Relaxed structures from a DFT study of O2 adsorbed on TiN(111), with a full layer of NH in the places of the next N

They can include metastable forms and reference structures, such as a clean host or a free molecule. Learned potentials proposed many of the starting structures, and made any amorphous part.

A slab (H12N48O14Ti48), relaxed in r2SCAN+rVV10 with the first 48 atoms held:
122
Lattice="10.3475 0 0 -5.1737 8.9612 0 0 0 27" pbc="T T F"
O 1.725 0 5
O 6.898 0 5
O -0.862 1.494 5
O 4.311 1.494 5
O 1.725 2.987 5
O 6.898 2.987 5
O -0.862 4.481 5
O 4.311 4.481 5
O -3.449 5.974 5
O 1.725 5.974 5
O -0.862 7.468 5
O 4.311 7.468 5
Ti 3.449 0 5.95
Ti 8.623 0 5.95
Ti 0.862 1.494 5.95
Ti 6.036 1.494 5.95
Ti -1.725 2.987 5.95
Ti 3.449 2.987 5.95
Ti 0.862 4.481 5.95
Ti 6.036 4.481 5.95
Ti -1.725 5.974 5.95
Ti 3.449 5.974 5.95
Ti -4.311 7.468 5.95
Ti 0.862 7.468 5.95
N 0 0 7.17
N 5.174 0 7.17
N 2.587 1.494 7.17
N 7.761 1.494 7.17
N 0 2.987 7.17
N 5.174 2.987 7.17
N -2.587 4.481 7.17
N 2.587 4.481 7.17
N 0 5.974 7.17
N 5.174 5.974 7.17
N -2.587 7.468 7.17
N 2.587 7.468 7.17
Ti 1.725 0 8.389
Ti 6.898 0 8.389
Ti -0.862 1.494 8.389
Ti 4.311 1.494 8.389
Ti 1.725 2.987 8.389
Ti 6.898 2.987 8.389
Ti -0.862 4.481 8.389
Ti 4.311 4.481 8.389
Ti -3.449 5.974 8.389
Ti 1.725 5.974 8.389
Ti -0.862 7.468 8.389
Ti 4.311 7.468 8.389
N 0.865 1.482 9.611
N 6.037 1.496 9.608
N -1.718 2.977 9.599
N 3.457 2.999 9.598
N 0.863 4.481 9.609
N 6.039 4.492 9.611
N -1.729 5.981 9.612
N 3.454 5.979 9.613
N -4.312 7.469 9.614
N 0.848 7.468 9.601
N -1.73 8.957 9.612
N 3.456 8.959 9.612
Ti 5.165 0.002 10.826
Ti 2.612 1.53 10.801
Ti 7.773 1.49 10.834
Ti 0.004 2.966 10.816
Ti 5.178 3.012 10.815
Ti -2.562 4.452 10.801
Ti 2.599 4.486 10.832
Ti -0.009 5.977 10.829
Ti 2.544 7.469 10.804
Ti 5.194 6.018 10.885
Ti -2.629 7.472 10.88
Ti 5.192 8.924 10.882
N 1.747 0.045 12.014
N -0.858 1.491 12.046
N 4.305 1.494 12.038
N 1.725 2.986 12.039
N 6.899 2.992 12.039
N -0.868 4.482 12.039
N 4.316 4.487 12.046
N 6.922 5.931 12.013
N 1.727 5.98 12.043
N -0.874 7.469 12.05
N 4.282 7.47 12.037
N 1.727 8.959 12.044
Ti 0.879 1.469 13.239
Ti 6.054 4.514 13.241
Ti 6.038 1.491 13.274
Ti -1.712 2.988 13.293
Ti 3.459 2.996 13.296
Ti 0.859 4.493 13.274
Ti -1.795 6.027 13.307
Ti 3.473 6.012 13.253
Ti 0.852 7.474 13.293
Ti -1.795 8.919 13.306
Ti 3.476 8.932 13.252
N 5.181 0.012 14.331
N 2.588 1.504 14.345
N 7.756 1.498 14.33
N 0.003 2.997 14.333
N 5.176 2.982 14.332
N 2.584 4.48 14.33
N 7.76 4.475 14.345
N 0.008 5.968 14.332
N 2.579 7.469 14.341
N -2.491 7.471 14.412
N -0.061 0.118 14.515
N 5.113 5.863 14.511
Ti -4.235 7.472 14.982
H 5.123 0.029 15.344
H 7.705 1.46 15.343
H 5.231 2.949 15.345
H 0.054 3.017 15.346
H 2.529 4.505 15.343
H -0.051 5.939 15.345
H -0.332 0.626 15.357
H 2.569 1.492 15.36
H 7.741 4.476 15.36
H 4.844 5.353 15.351
H 2.581 7.462 15.355
H -2.114 7.449 16.428
O -3.954 7.467 16.795
O -2.594 7.446 17.283

A slab (H12N48O14Ti48), relaxed in rev-vdW-DF2 with the first 48 atoms held:
122
Lattice="10.362 0 0 -5.181 8.9737 0 0 0 27.0378" pbc="T T F"
O 1.727 0 5.007
O 6.908 0 5.007
O -0.863 1.496 5.007
O 4.317 1.496 5.007
O 1.727 2.991 5.007
O 6.908 2.991 5.007
O -0.863 4.487 5.007
O 4.317 4.487 5.007
O -3.454 5.982 5.007
O 1.727 5.982 5.007
O -0.863 7.479 5.007
O 4.317 7.479 5.007
Ti 3.454 0 5.958
Ti 8.635 0 5.958
Ti 0.863 1.496 5.958
Ti 6.045 1.496 5.958
Ti -1.727 2.991 5.958
Ti 3.454 2.991 5.958
Ti 0.863 4.487 5.958
Ti 6.045 4.487 5.958
Ti -1.727 5.982 5.958
Ti 3.454 5.982 5.958
Ti -4.317 7.479 5.958
Ti 0.863 7.479 5.958
N 0 0 7.18
N 5.181 0 7.18
N 2.591 1.496 7.18
N 7.772 1.496 7.18
N 0 2.991 7.18
N 5.181 2.991 7.18
N -2.591 4.487 7.18
N 2.591 4.487 7.18
N 0 5.982 7.18
N 5.181 5.982 7.18
N -2.591 7.479 7.18
N 2.591 7.479 7.18
Ti 1.727 0 8.401
Ti 6.908 0 8.401
Ti -0.863 1.496 8.401
Ti 4.317 1.496 8.401
Ti 1.727 2.991 8.401
Ti 6.908 2.991 8.401
Ti -0.863 4.487 8.401
Ti 4.317 4.487 8.401
Ti -3.454 5.982 8.401
Ti 1.727 5.982 8.401
Ti -0.863 7.479 8.401
Ti 4.317 7.479 8.401
N 3.461 0.005 9.624
N 8.629 0.005 9.625
N 0.852 1.496 9.611
N 6.045 1.496 9.626
N 3.462 2.99 9.625
N 8.628 2.988 9.624
N 0.865 4.489 9.621
N 6.044 4.48 9.625
N -1.719 5.996 9.61
N 3.46 5.973 9.612
N -4.317 7.479 9.621
N 0.865 7.486 9.626
Ti 10.353 0.009 10.844
Ti 2.552 1.499 10.814
Ti -0.01 2.987 10.836
Ti -2.569 4.526 10.815
Ti 2.602 4.483 10.842
Ti 0 5.996 10.843
Ti 5.182 5.973 10.84
Ti 2.612 7.446 10.819
Ti -2.578 7.486 10.837
Ti 5.206 0.041 10.896
Ti 7.732 1.497 10.893
Ti 5.205 2.958 10.893
N 4.283 1.496 12.044
N 6.927 3.021 12.045
N 1.73 0.005 12.055
N 9.493 1.498 12.059
N 1.734 2.988 12.056
N -0.866 4.488 12.055
N 4.324 4.479 12.063
N 1.73 5.992 12.058
N 6.91 5.976 12.056
N -0.86 7.486 12.059
N 4.312 7.481 12.058
N 1.743 8.951 12.053
Ti 3.477 0.035 13.262
Ti 8.592 0.016 13.27
Ti 0.857 1.503 13.312
Ti 3.505 2.954 13.28
Ti 8.601 2.994 13.259
Ti 6.06 4.431 13.279
Ti 0.873 4.492 13.285
Ti -1.722 5.995 13.316
Ti 3.463 5.978 13.315
Ti 0.88 7.526 13.273
Ti 6.041 7.48 13.285
N 2.582 1.496 14.363
N 0.013 3.003 14.354
N -2.582 4.497 14.364
N 2.588 4.489 14.356
N 0.002 5.977 14.355
N 5.185 5.989 14.356
N -2.601 7.474 14.354
N 2.594 7.477 14.369
N -5.173 8.97 14.355
N 7.936 1.517 14.532
N 5.128 3.088 14.515
N -0.093 8.848 14.529
Ti 6.093 1.428 15.223
H 2.626 1.493 15.386
H 8.531 1.511 15.372
H -0.01 3.054 15.377
H 4.831 3.599 15.356
H 2.548 4.433 15.378
H 7.752 4.444 15.386
H 0.056 5.954 15.377
H 5.244 5.99 15.379
H -2.648 7.513 15.376
H 2.578 7.495 15.393
H -0.389 8.329 15.368
H 5.169 8.908 15.377
O 6.431 0.807 16.938
O 5.739 2.112 16.922

A slab (H12N48O14Ti48), relaxed in vdW-DF2 with the first 48 atoms held:
122
Lattice="10.6041 0 0 -5.3021 9.1834 0 0 0 27.6696" pbc="T T F"
O 1.768 0 5.124
O 7.069 0 5.124
O -0.883 1.531 5.124
O 4.418 1.531 5.124
O 1.768 3.061 5.124
O 7.069 3.061 5.124
O -0.883 4.592 5.124
O 4.418 4.592 5.124
O -3.535 6.122 5.124
O 1.768 6.122 5.124
O -0.883 7.653 5.124
O 4.418 7.653 5.124
Ti 3.534 0 6.098
Ti 8.837 0 6.098
Ti 0.883 1.531 6.098
Ti 6.186 1.531 6.098
Ti -1.768 3.061 6.098
Ti 3.534 3.061 6.098
Ti 0.883 4.592 6.098
Ti 6.186 4.592 6.098
Ti -1.768 6.122 6.098
Ti 3.534 6.122 6.098
Ti -4.418 7.653 6.098
Ti 0.883 7.653 6.098
N 0 0 7.348
N 5.302 0 7.348
N 2.651 1.531 7.348
N 7.953 1.531 7.348
N 0 3.061 7.348
N 5.302 3.061 7.348
N -2.651 4.592 7.348
N 2.651 4.592 7.348
N 0 6.122 7.348
N 5.302 6.122 7.348
N -2.651 7.653 7.348
N 2.651 7.653 7.348
Ti 1.768 0 8.597
Ti 7.069 0 8.597
Ti -0.883 1.531 8.597
Ti 4.418 1.531 8.597
Ti 1.768 3.061 8.597
Ti 7.069 3.061 8.597
Ti -0.883 4.592 8.597
Ti 4.418 4.592 8.597
Ti -3.535 6.122 8.597
Ti 1.768 6.122 8.597
Ti -0.883 7.653 8.597
Ti 4.418 7.653 8.597
N 3.54 0.006 9.847
N 8.83 0.004 9.848
N 0.87 1.531 9.833
N 3.542 3.059 9.848
N 8.829 3.058 9.847
N 0.885 4.593 9.846
N 6.186 4.585 9.848
N -1.759 6.137 9.833
N 3.542 6.111 9.836
N -4.418 7.654 9.846
N 0.886 7.66 9.848
N 6.186 1.531 9.85
Ti 10.591 0.012 11.097
Ti 2.599 1.534 11.063
Ti -0.017 3.053 11.087
Ti -2.624 4.643 11.063
Ti 2.667 4.584 11.095
Ti -0.002 6.141 11.096
Ti 5.304 6.106 11.093
Ti 2.679 7.607 11.068
Ti -2.633 7.664 11.088
Ti 5.335 0.052 11.164
Ti 7.899 1.531 11.161
Ti 5.332 3.015 11.163
N 1.768 0.005 12.331
N 4.367 1.531 12.316
N 9.714 1.532 12.339
N 1.769 3.056 12.333
N 7.096 3.106 12.316
N -0.886 4.595 12.331
N 4.425 4.582 12.344
N -3.53 6.118 12.332
N 1.772 6.128 12.335
N -0.88 7.661 12.338
N 4.414 7.652 12.336
N 1.791 9.146 12.324
Ti 3.568 0.041 13.569
Ti 8.783 0.02 13.577
Ti 0.878 1.538 13.643
Ti 3.601 3.015 13.594
Ti 8.792 3.057 13.566
Ti 6.201 4.519 13.592
Ti 0.895 4.596 13.601
Ti -1.763 6.134 13.647
Ti 3.544 6.117 13.647
Ti 0.901 7.711 13.579
Ti 6.182 7.654 13.601
N 2.643 1.53 14.677
N 0.013 3.07 14.666
N -2.643 4.601 14.678
N 2.648 4.593 14.668
N 0.001 6.115 14.666
N 5.305 6.128 14.668
N -2.661 7.647 14.666
N 2.654 7.649 14.682
N -5.294 9.18 14.666
N 5.257 3.144 14.844
N 8.098 1.551 14.859
N -0.085 9.071 14.857
Ti 6.237 1.451 15.599
H 2.681 1.524 15.696
H 8.694 1.548 15.692
H -0.017 3.125 15.684
H 4.965 3.648 15.685
H 2.612 4.536 15.686
H 7.94 4.559 15.696
H 0.06 6.104 15.684
H 5.369 6.128 15.687
H -2.702 7.696 15.684
H 2.639 7.672 15.702
H -0.382 8.554 15.689
H 5.283 9.122 15.684
O 6.609 0.789 17.321
O 5.865 2.125 17.326

A slab (H12N48O14Ti48), relaxed in RPBE with the first 48 atoms held:
122
Lattice="10.4686 0 0 -5.2343 9.066 0 0 0 27.3159" pbc="T T F"
O 1.745 0 5.059
O 6.979 0 5.059
O -0.872 1.512 5.059
O 4.361 1.512 5.059
O 1.745 3.022 5.059
O 6.979 3.022 5.059
O -0.872 4.533 5.059
O 4.361 4.533 5.059
O -3.489 6.044 5.059
O 1.745 6.044 5.059
O -0.872 7.555 5.059
O 4.361 7.555 5.059
Ti 3.489 0 6.02
Ti 8.724 0 6.02
Ti 0.872 1.512 6.02
Ti 6.107 1.512 6.02
Ti -1.745 3.022 6.02
Ti 3.489 3.022 6.02
Ti 0.872 4.533 6.02
Ti 6.107 4.533 6.02
Ti -1.745 6.044 6.02
Ti 3.489 6.044 6.02
Ti -4.361 7.555 6.02
Ti 0.872 7.555 6.02
N 0 0 7.254
N 5.234 0 7.254
N 2.617 1.512 7.254
N 7.852 1.512 7.254
N 0 3.022 7.254
N 5.234 3.022 7.254
N -2.617 4.533 7.254
N 2.617 4.533 7.254
N 0 6.044 7.254
N 5.234 6.044 7.254
N -2.617 7.555 7.254
N 2.617 7.555 7.254
Ti 1.745 0 8.487
Ti 6.979 0 8.487
Ti -0.872 1.512 8.487
Ti 4.361 1.512 8.487
Ti 1.745 3.022 8.487
Ti 6.979 3.022 8.487
Ti -0.872 4.533 8.487
Ti 4.361 4.533 8.487
Ti -3.489 6.044 8.487
Ti 1.745 6.044 8.487
Ti -0.872 7.555 8.487
Ti 4.361 7.555 8.487
N 3.495 0.006 9.723
N 8.718 0.005 9.724
N 0.86 1.512 9.71
N 6.108 1.512 9.727
N 3.497 3.02 9.723
N 8.716 3.019 9.723
N 0.874 4.535 9.72
N 6.107 4.526 9.723
N 3.497 6.034 9.711
N -1.737 6.058 9.709
N -4.362 7.556 9.72
N 0.875 7.562 9.724
Ti 2.575 1.515 10.926
Ti -0.013 3.017 10.949
Ti -2.594 4.576 10.926
Ti 2.64 7.519 10.93
Ti -2.602 7.565 10.95
Ti 5.261 0.044 11.014
Ti 10.458 0.011 10.957
Ti 7.809 1.513 11.01
Ti 5.26 2.986 11.01
Ti 2.63 4.528 10.955
Ti 5.236 6.032 10.953
Ti 0 6.06 10.956
N 1.749 0.006 12.178
N 4.323 1.512 12.167
N 9.588 1.514 12.185
N 1.751 3.019 12.179
N 7 3.057 12.168
N -0.875 4.535 12.178
N 4.37 4.523 12.188
N -3.486 6.039 12.178
N 1.748 6.053 12.181
N -0.867 7.566 12.185
N 4.357 7.559 12.181
N 1.763 9.04 12.175
Ti 3.515 0.038 13.401
Ti 8.677 0.018 13.409
Ti 3.546 2.983 13.42
Ti 8.687 3.024 13.398
Ti 0.883 4.538 13.423
Ti 6.123 4.473 13.419
Ti 0.89 7.607 13.412
Ti 6.103 7.558 13.423
Ti 0.865 1.52 13.452
Ti 3.499 6.04 13.454
Ti -1.739 6.058 13.456
N 2.609 1.512 14.503
N 0.015 3.033 14.495
N -2.608 4.545 14.504
N 2.614 4.538 14.496
N 0.002 6.038 14.495
N 5.237 6.053 14.496
N -2.628 7.55 14.495
N 2.621 7.552 14.508
N -5.225 9.064 14.495
N 8.002 1.532 14.688
N 5.186 3.114 14.668
N -0.087 8.95 14.686
Ti 6.153 1.443 15.425
H 2.645 1.507 15.524
H 8.613 1.531 15.512
H -0.004 3.084 15.515
H 4.884 3.634 15.498
H 2.574 4.485 15.515
H 7.836 4.502 15.524
H 0.054 6.014 15.514
H 5.294 6.056 15.516
H -2.675 7.586 15.514
H 2.61 7.565 15.529
H -0.393 8.42 15.509
H 5.226 9.004 15.514
O 5.777 2.139 17.13
O 6.492 0.842 17.153
